Relaxed structures from a DFT study of interstitial O near the interface of amorphous Al2O3 on amorphous InGaZn4O7

They can include metastable forms and reference structures, such as a clean host or a free molecule. Learned potentials proposed many of the starting structures, and made any amorphous part.

A periodic cell (Al104Ga22In22O311Zn88, charge +1, net moment 1 μB), relaxed in HSE06:
547
Lattice="11 11 0 -11 11 0 0 0 25.5228" pbc="T T T"
Zn 3.562 4.384 0.026
Al -7.386 12.343 0.009
Al 3.623 12.34 0.026
Zn 3.581 15.378 0.035
Zn 0.553 12.327 0.142
Zn 0.551 1.337 0.153
O -2.436 7.757 0.157
O -5.487 14.885 0.153
O 5.524 14.877 0.155
O -2.429 18.763 0.169
Al -0.312 4.587 0.315
Zn 2.257 6.954 0.326
Al -0.312 15.594 0.323
Zn 2.278 17.941 0.308
Zn -0.477 7.906 0.407
Zn -5.903 8.631 0.356
Zn 5.092 8.645 0.352
Zn -0.47 18.911 0.429
Ga -4.36 11.493 0.482
Ga 6.65 11.498 0.489
In -3.423 5.824 0.645
O -3.997 9.726 0.556
O 7.009 9.731 0.562
In -3.425 16.833 0.652
O -7.797 8.824 0.753
O 3.202 8.827 0.76
O 2.993 5.606 1.418
O -4.982 7.192 1.403
O 6.012 7.21 1.399
Zn -2.376 13.276 1.412
Zn 8.623 13.307 1.391
O 3.003 16.605 1.419
O -7.055 12.866 1.665
O 3.973 12.854 1.683
O -0.571 1.553 1.8
O -0.548 12.55 1.813
O -3.224 3.988 2.046
O -0.138 4.479 2.097
O 0.855 7.611 2.083
In -3.244 8.446 2.088
In 7.746 8.45 2.099
O -4.152 12.354 2.094
O 6.882 12.361 2.097
O -3.219 14.951 2.064
O -0.133 15.492 2.114
O 0.86 18.608 2.108
In -5.289 14.193 2.225
In 5.735 14.192 2.248
Zn 4.461 6.535 2.348
Zn 4.472 17.519 2.364
Zn 1.343 5.715 2.546
O -2.319 6.594 2.545
O -2.373 17.573 2.549
Zn -8.618 8.892 2.582
Zn 2.368 8.88 2.594
Zn 1.371 16.726 2.559
Zn -0.257 10.877 2.758
Zn 10.691 10.895 2.755
O -1.473 9.38 2.944
O -1.463 20.346 2.939
O -9.336 10.672 3.025
O 1.703 10.672 3.042
Ga 3.079 11.95 3.035
Ga -7.957 11.964 3.013
Zn 0.318 2.795 3.134
Zn 0.402 13.815 3.071
O 4.898 4.896 3.279
O 4.897 15.875 3.293
Zn -0.526 7.701 3.526
In -2.06 4.829 3.628
O -7.206 7.9 3.612
O 3.802 7.908 3.616
O -4.059 9.538 3.611
O 6.964 9.574 3.634
In -2.061 15.813 3.626
Zn -0.502 18.7 3.558
O 2.152 2.436 3.767
O -6.639 10.977 3.804
O 4.424 11.007 3.837
Zn -4.738 11.578 3.802
Zn 6.332 11.641 3.845
O 2.203 13.443 3.781
O -5.625 13.533 4.302
O 1.948 5.462 4.42
Zn -5.7 8.895 4.443
Zn 5.279 8.959 4.426
O 5.546 13.539 4.359
O 1.984 16.462 4.431
In 3.424 3.873 4.55
Ga -2.38 10.028 4.583
Ga 8.647 9.992 4.588
In 3.476 14.854 4.604
O -0.791 3.407 4.672
O -0.7 14.381 4.677
Zn -5.231 5.718 4.83
O -0.681 11.126 4.759
O 10.27 11.152 4.765
Zn -5.23 16.743 4.797
O 0.937 8.361 4.852
O 0.922 19.372 4.896
O -1.043 6.315 5.027
O -1.04 17.261 5.011
Zn 2.621 7.296 5.076
Zn -9.956 10.335 5.079
Zn 2.625 18.319 5.083
Zn 1.08 10.296 5.159
O -3.414 5.017 5.274
O -3.401 11.422 5.282
O -3.433 15.959 5.268
O 7.677 11.403 5.362
O -4.651 7.364 5.574
O 6.38 7.356 5.567
In 0.385 4.833 5.73
Zn -6.793 11.432 5.688
Zn 4.288 11.485 5.718
Zn -1.108 12.694 5.743
In 0.44 15.86 5.741
O -2.075 8.645 5.766
O -2.047 19.598 5.758
Ga -2.868 6.871 5.901
Zn 9.421 12.522 5.941
Ga -2.851 17.834 5.896
O 4.584 4.686 6.053
In -4.786 14.218 6.107
O 4.647 15.64 6.076
O -5.921 9.737 6.182
O 5.082 9.734 6.197
O -8.637 11.186 6.208
O 2.433 11.229 6.196
In 6.461 14.225 6.18
In -0.257 7.948 6.58
In -0.245 18.956 6.629
O 1.787 3.577 6.674
O -2.762 13.421 6.669
O 1.817 14.597 6.707
O 3.268 7.713 6.848
Zn -4.385 10.803 6.879
Zn 6.633 10.795 6.914
O 3.251 18.724 6.858
Zn 1.508 1.656 7.023
O -5.709 12.466 6.965
O 5.39 12.456 7.023
Zn 1.626 12.66 7.101
O 8.199 13.459 7.14
Zn 5.361 8.126 7.231
Zn -5.67 8.151 7.252
O 0.567 6.172 7.408
Zn 2.805 9.578 7.431
O 0.563 17.156 7.443
O 0.755 9.487 7.46
Zn -8.257 9.578 7.47
O -0.303 1.455 7.607
O -0.248 12.559 7.602
O 0.754 20.391 7.634
O -2.254 6.926 7.722
O -2.95 12.605 7.676
O -2.254 17.898 7.729
Zn 4.708 5.141 7.952
Zn 4.704 16.145 7.954
O -4.67 15.039 8.075
Zn 2.327 6.781 8.231
O 6.265 15.054 8.182
Zn 2.328 17.818 8.264
O -4.253 9.65 8.437
O 6.759 9.617 8.44
Ga 1.978 3.833 8.523
O 5.647 6.736 8.535
O -5.384 6.77 8.547
Ga 2.028 14.86 8.549
Zn -1.285 2.864 8.551
Zn 0.042 10.821 8.624
Zn -6.773 12.171 8.568
Zn 4.275 12.183 8.592
Zn 0.046 21.835 8.673
Zn -3.681 5.641 8.84
Zn 7.012 13.388 8.806
Zn -3.622 16.647 8.797
O -7.162 10.297 8.929
O 3.845 10.306 8.921
O -8.446 13.118 8.902
O 2.596 13.134 8.907
Zn -1.006 13.806 8.881
Zn -0.744 5.734 8.952
Zn -0.74 16.718 8.977
O 3.146 5.111 9.099
In -2.673 8.531 9.122
Zn -4.1 13.562 9.1
O 3.152 16.151 9.128
In 8.34 8.523 9.152
O -2.202 4.477 9.342
O -2.177 15.4 9.316
O 0.408 4.027 9.422
O 0.479 15.014 9.513
O -1.491 10.149 9.691
O 9.504 10.132 9.713
O 2.365 7.737 9.849
O 5.712 12.41 9.941
O 2.399 18.729 9.904
O -5.376 12.417 9.985
Zn -5.295 10.237 10.092
Zn 5.709 10.233 10.095
O 8.572 13.052 10.085
O 1.172 10.995 10.237
O -2.388 13.063 10.166
O -0.538 7.138 10.266
O -9.825 10.971 10.285
O -0.524 18.104 10.296
O -3.449 7.116 10.411
Zn -5.46 7.289 10.412
Zn 5.557 7.265 10.399
O -3.429 18.068 10.404
In -8.145 9.625 10.711
In 2.855 9.612 10.68
Ga 8.563 11.382 10.832
Ga -2.42 11.361 10.855
In -8.866 12.7 10.99
In 2.165 12.697 11.001
Ga -2.568 3.69 11.113
Ga 1.098 7.27 11.063
Ga 1.111 18.272 11.094
Zn 3.466 5.117 11.237
O 4.769 8.828 11.227
Ga -2.562 14.684 11.198
Zn 3.498 16.12 11.243
O -6.228 8.858 11.257
O -4.405 14.851 11.319
Zn 0.407 4.409 11.389
Zn -0.198 9.988 11.399
O -3.827 10.404 11.38
O 7.186 10.368 11.364
Ga 5.419 13.481 11.399
O 6.613 14.906 11.357
Zn -0.214 20.982 11.427
Ga -5.656 13.442 11.476
O -7.327 14.196 11.526
O 3.713 14.188 11.49
Zn 0.446 15.42 11.491
Zn -2.006 6.97 11.726
Zn -2.005 17.97 11.749
O -1.398 4.948 11.846
O -7.518 11.335 11.844
O 3.495 11.306 11.813
O 4.96 6.136 11.939
O -1.387 15.942 11.865
O 1.711 5.779 12.049
O -6.036 6.157 11.959
O 1.214 8.827 12.032
O 1.737 16.784 12.085
O 1.204 19.824 12.064
O 0.715 2.664 12.159
O -1.193 11.429 12.199
O 9.776 11.428 12.19
O 0.73 13.644 12.174
O -1.584 8.67 12.641
O -1.582 19.655 12.668
Zn -4.517 5.303 12.792
Zn -4.54 16.288 12.789
O -2.538 2.65 12.895
O -2.545 13.644 12.932
Zn -6.259 7.862 12.995
Zn 4.737 7.854 12.977
Zn -3.253 9.584 13.039
Zn 7.758 9.595 13.039
Ga -0.816 1.98 13.134
O 5.639 12.634 13.13
O -5.384 12.623 13.184
Ga -0.809 12.978 13.158
Al 4.13 11.532 13.414
Al -6.909 11.532 13.458
O -2.993 6.25 13.619
O -3.007 17.236 13.614
Zn 0.029 8.594 13.689
Zn 0.032 19.586 13.718
Zn -1.329 5.291 13.8
Zn -1.332 16.309 13.837
O 3.013 7.541 13.881
O 3.022 18.542 13.902
Al 2.006 6.083 14.042
O -4.645 8.341 14.112
O 6.343 8.335 14.101
Ga 7.121 13.423 14.123
Zn -6.706 14.256 14.132
Zn 4.317 14.254 14.094
Al 2.03 17.077 14.059
Zn 1.552 2.708 14.159
O 2.721 4.441 14.241
O 0.224 6.686 14.228
Ga -3.894 13.415 14.156
Zn 1.576 13.687 14.176
O 2.734 15.429 14.246
O 4.233 9.99 14.338
O -7.833 12.668 14.317
O 3.194 12.662 14.269
O -4.821 15.067 14.342
O 6.188 15.068 14.346
O 0.238 17.673 14.252
O 0.192 1.25 14.428
O -0.456 3.744 14.402
O -6.772 9.988 14.363
O -0.459 14.745 14.4
O 0.193 12.262 14.46
O 7.214 10.646 14.616
O -3.779 10.653 14.621
O 1.245 9.638 14.84
Al 2.861 8.926 14.949
O 1.248 20.638 14.863
Al -3.425 7.321 14.983
Al -8.139 8.923 14.971
Al -3.442 18.32 14.978
Al -5.2 9.773 15.265
Al 5.793 9.767 15.259
Al -10.631 11.012 15.575
Al 0.372 11 15.579
O -1.949 7.829 15.85
O -3.198 12.89 15.792
O 7.802 12.89 15.773
O -1.972 18.828 15.847
O 4.333 5.693 16.015
O 1.807 6.018 15.988
O -1.283 10.425 15.974
O 9.716 10.421 15.964
Al -2.87 11.182 16.002
Al 8.13 11.183 15.99
O 4.349 16.686 16.02
O 1.838 17.009 16.006
Al -0.24 3.792 16.121
Al 0.175 6.727 16.054
Al -0.233 14.774 16.119
Al -5.113 15.782 16.07
Al 5.9 15.779 16.063
Al 0.207 17.707 16.075
Al 2.941 4.458 16.158
O -4.187 6.38 16.234
O 4.589 14.238 16.165
O -6.399 14.251 16.181
Al 2.975 15.429 16.161
O -4.208 17.381 16.226
O 1.49 3.27 16.272
O 1.499 14.256 16.271
O -0.903 5.432 16.59
O -7.819 8.408 16.611
O 3.183 8.418 16.593
O -5.663 11.17 16.565
O 5.331 11.163 16.56
O -0.888 16.421 16.591
O -4.632 8.905 16.705
O 6.366 8.902 16.7
O -3.606 4.16 16.98
Al -1.268 8.968 16.98
O -3.6 15.165 16.978
Al -1.275 19.961 16.97
O 0.334 8.2 17.071
O 0.914 11.537 17.078
O -10.102 11.557 17.077
Al -6.156 12.786 17.131
Al 4.843 12.78 17.122
O 0.327 19.188 17.076
O -1.153 2.889 17.25
O -1.149 13.884 17.255
Al 3.513 6.5 17.416
Al 3.503 17.491 17.409
Al 1.617 2.012 17.542
Al -2.456 5.371 17.545
Al 1.621 13 17.545
Al -3.036 13.547 17.54
Al 7.963 13.542 17.528
Al -2.44 16.362 17.549
O -3.263 11.008 17.741
O 7.736 11.011 17.73
Al -4.586 7.46 17.798
Al 6.421 7.456 17.792
Al 1.924 8.657 17.833
Al 1.916 19.645 17.846
O 3.06 4.739 17.938
O -7.716 12.537 17.947
O 3.288 12.534 17.949
O 3.073 15.723 17.942
Al -4.917 10.247 17.983
Al 6.083 10.243 17.978
O -4.826 13.345 18.218
O 6.169 13.341 18.211
O -5.985 6.566 18.44
O 5.025 6.558 18.438
O -3.226 6.601 18.569
O 2.421 7.204 18.629
O -3.216 17.596 18.56
O 2.408 18.184 18.63
O -1.516 9.434 18.676
O -1.518 20.432 18.668
O -8.787 10.035 18.84
O 2.22 10.036 18.846
O 1.092 2.951 18.935
O 1.093 13.941 18.934
Al -0.807 3.08 19.102
O -1.837 4.58 19.099
O -5.019 8.823 19.079
O 5.984 8.819 19.076
O -2.208 12.9 19.094
O 8.79 12.9 19.087
Al -0.8 14.074 19.11
O -1.831 15.575 19.103
Al -2.059 11.14 19.244
Al 8.94 11.14 19.235
Al -7.675 11.338 19.249
O -5.915 11.136 19.322
O 5.09 11.131 19.323
Al 3.331 11.339 19.255
Al 2.509 4.192 19.492
Al 2.509 15.184 19.493
Al -5.26 14.104 19.729
Al 5.738 14.101 19.722
O -4.554 4.694 20.055
O 1.136 5.302 20.071
Al -2.824 5.631 20.149
Al -5.815 5.932 20.078
Al 5.191 5.936 20.081
Al -0.993 8.508 20.067
O -7.055 14.114 20.106
O 3.942 14.106 20.111
O -4.548 15.697 20.059
O 1.134 16.288 20.076
O 0.728 19.411 20.145
Al -0.998 19.508 20.062
O 0.732 8.414 20.152
Al -2.821 16.628 20.15
Al 2.027 6.964 20.333
O -0.326 11.254 20.265
O 10.672 11.252 20.261
Al 2.024 17.952 20.335
Al -9.824 10.146 20.42
Al 1.18 10.149 20.422
O -1.671 7.003 20.463
O -1.674 18.002 20.462
O 3.571 5.581 20.637
Al -5.958 8.641 20.567
Al 5.046 8.644 20.566
O -3.245 10.811 20.559
O 7.758 10.808 20.553
O 3.568 16.575 20.64
O -8.557 11.42 20.785
O 2.446 11.425 20.791
O -0.475 3.032 20.942
Al -4.897 11.346 20.855
Al 6.108 11.345 20.855
O -0.469 14.026 20.949
O -7.686 8.329 20.971
O 3.319 8.334 20.974
O -5.098 13.068 21.149
O 5.904 13.067 21.145
O -5.148 7.156 21.188
O 5.857 7.16 21.19
Al 0.566 4.363 21.414
Al 0.568 15.358 21.427
O -1.479 9.192 21.646
O -1.48 20.188 21.643
Al -0.257 1.429 21.66
O -5.703 9.988 21.652
O 5.299 9.989 21.653
Al -0.254 12.424 21.671
Al -6.745 13.631 21.845
Al 4.262 13.628 21.846
O 2.184 3.765 22.035
O -2.63 5.552 22.018
O 2.183 14.762 22.05
O -2.626 16.549 22.02
O 1.839 6.641 22.134
O 1.834 17.634 22.136
Al -1.974 7.298 22.185
Al -2.594 10.489 22.224
Al 8.41 10.489 22.221
Al -1.974 18.298 22.184
O -10.053 10.074 22.357
O 0.948 10.081 22.358
Al 3.283 5.337 22.501
O -1.764 12.128 22.526
O 9.236 12.129 22.519
Al 3.282 16.332 22.506
Al -8.654 11.319 22.573
Al 2.35 11.321 22.579
Al -8.021 8.066 22.736
Al 2.982 8.067 22.739
O -7.045 12.148 22.768
O 3.959 12.149 22.774
O -6.288 15.08 22.815
O 4.711 15.077 22.819
O 1.065 1.617 22.925
O 1.065 12.616 22.943
O -0.215 4.819 22.952
O -3.369 7.933 23.001
O 7.636 7.929 23.01
O -4.162 11.322 22.993
O 6.84 11.323 22.985
O -0.215 15.816 22.965
Al -5.026 7.214 23.075
Al 5.977 7.217 23.079
O -6.79 6.824 23.16
O 4.214 6.825 23.161
Al -2.044 4.585 23.328
O -0.565 7.495 23.266
Al -2.047 15.588 23.338
O -0.566 18.492 23.266
Al -0.385 9.311 23.359
Al -5.933 10.561 23.373
Al 5.072 10.565 23.375
O -3.442 14.381 23.4
O 7.558 14.382 23.388
Al -0.385 20.307 23.362
O -7.743 9.844 23.474
O 3.259 9.846 23.477
Al -3.101 12.66 23.543
Al 7.898 12.662 23.534
Al 0.816 6.358 23.638
Al 0.813 17.358 23.642
Al 1.64 3.269 23.754
Al 1.645 14.271 23.77
O -2.036 9.946 23.889
O 8.966 9.949 23.886
Al -4.957 15.218 23.992
Al 6.046 15.215 23.992
O 2.278 5.094 24.079
O -5.246 8.865 24.075
O 5.759 8.87 24.076
O 2.283 16.095 24.091
O -4.465 5.877 24.206
O 1.934 7.873 24.204
O -4.461 16.877 24.209
O 1.932 18.872 24.2
Al -3.301 8.888 24.539
Al 7.706 8.889 24.545
O -7.994 13.734 24.745
O 3.007 13.731 24.765
Al -8.882 9.567 24.987
Al 2.12 9.568 24.99
O 0.387 3.165 25.077
O -1.924 4.744 25.108
O 0.299 9.545 25.071
O -5.956 11.406 25.069
O 5.052 11.405 25.074
O 0.391 14.169 25.096
O -1.925 15.75 25.12
O 0.298 20.538 25.074
O -2.985 12.47 25.267
O 8.013 12.478 25.257
O 0.349 6.154 25.408
O 0.353 17.159 25.418
O -8.827 11.313 25.491
O 2.181 11.312 25.502
